Relaxed crystal structures

Pd4Ge (P-1), relaxed in revTPSS:
{"group": "P-1", "cell": {"a": 5.217, "b": 5.247, "c": 6.52, "alpha": 66.86, "beta": 78.35, "gamma": 62.32}, "sites": [["Pd", "2i", 0.0085, 0.1807, 0.0983], ["Pd", "2i", 0.1711, 0.4157, 0.3248], ["Pd", "2i", 0.2842, 0.7805, 0.4982], ["Pd", "2i", 0.4741, 0.3075, 0.916], ["Ge", "2i", 0.3035, 0.0892, 0.7197]]}
